Relaxed surfaces of NaPd2Si2 (I4/mmm)

Miller indices refer to the conventional cell with roughly a = 4.2 Å, c = 10.1 Å. A slab's termination, or an adsorbate's site, needn't be the most stable one. Unless it was free, the lattice is the bulk crystal's, which may come from another functional.

A (001) slab (4 Na, 8 Pd and 8 Si atoms), relaxed in RPBE:
20
Lattice="6.0287 0 0 0 6.0287 0 0 0 24.6126" pbc="T T F"
Na 0 0 7.592
Si 3.014 0 8.756
Si 0 3.014 8.756
Pd 1.51 1.51 9.907
Pd 4.519 1.51 9.907
Pd 1.51 4.519 9.907
Pd 4.519 4.519 9.907
Si 0 0 11.116
Si 3.014 3.014 11.113
Na 3.014 0 12.306
Na 0 3.014 12.306
Si 0 0 13.499
Si 3.014 3.014 13.497
Pd 1.504 1.504 14.705
Pd 4.524 1.504 14.705
Pd 1.504 4.524 14.705
Pd 4.524 4.524 14.705
Si 3.014 0 15.856
Si 0 3.014 15.856
Na 3.014 3.014 17.021

A (001) slab with H added as an adsorbate (1 H, 4 Na, 8 Pd and 8 Si atoms), relaxed in RPBE with the first 13 atoms held:
21
Lattice="6.0287 0 0 0 6.0287 0 0 0 24.6126" pbc="T T F"
Na 0 0 6.342
Si 3.014 0 7.506
Si 0 3.014 7.506
Pd 1.51 1.51 8.657
Pd 4.519 1.51 8.657
Pd 1.51 4.519 8.657
Pd 4.519 4.519 8.657
Si 0 0 9.866
Si 3.014 3.014 9.863
Na 3.014 0 11.056
Na 0 3.014 11.056
Si 0 0 12.249
Si 3.014 3.014 12.247
Pd 1.484 1.524 13.487
Pd 4.545 1.524 13.487
Pd 1.484 4.504 13.487
Pd 4.545 4.504 13.487
Si 3.014 0 14.524
Si 0 3.014 14.754
Na 3.014 3.014 15.786
H 0 3.014 16.306

A (001) slab with CO added as an adsorbate (1 C, 4 Na, 1 O, 8 Pd and 8 Si atoms), relaxed in RPBE with the first 13 atoms held:
22
Lattice="6.0287 0 0 0 6.0287 0 0 0 24.6126" pbc="T T F"
Na 0 0 6.342
Si 3.014 0 7.506
Si 0 3.014 7.506
Pd 1.51 1.51 8.657
Pd 4.519 1.51 8.657
Pd 1.51 4.519 8.657
Pd 4.519 4.519 8.657
Si 0 0 9.866
Si 3.014 3.014 9.863
Na 3.014 0 11.056
Na 0 3.014 11.056
Si 0 0 12.249
Si 3.014 3.014 12.247
Pd 1.532 1.481 13.485
Pd 4.497 1.482 13.488
Pd 1.533 4.549 13.484
Pd 4.496 4.549 13.486
Si 0.002 3.016 14.481
Si 3.013 0.002 14.832
Na 3.018 3.015 15.909
C 3.02 6 16.634
O 3.024 5.968 17.824

A (001) slab with CO added as an adsorbate (1 C, 4 Na, 1 O, 8 Pd and 8 Si atoms), relaxed in RPBE with the first 13 atoms held:
22
Lattice="6.0287 0 0 0 6.0287 0 0 0 24.6126" pbc="T T F"
Na 0 0 6.342
Si 3.014 0 7.506
Si 0 3.014 7.506
Pd 1.51 1.51 8.657
Pd 4.519 1.51 8.657
Pd 1.51 4.519 8.657
Pd 4.519 4.519 8.657
Si 0 0 9.866
Si 3.014 3.014 9.863
Na 3.014 0 11.056
Na 0 3.014 11.056
Si 0 0 12.249
Si 3.014 3.014 12.247
Pd 4.524 4.524 13.445
Pd 1.505 1.505 13.46
Pd 4.521 1.504 13.455
Pd 1.504 4.521 13.456
Si 6.022 3.016 14.584
Si 3.016 6.022 14.584
Na 2.999 3 15.849
C 4.364 4.367 17.657
O 5.051 5.056 18.261
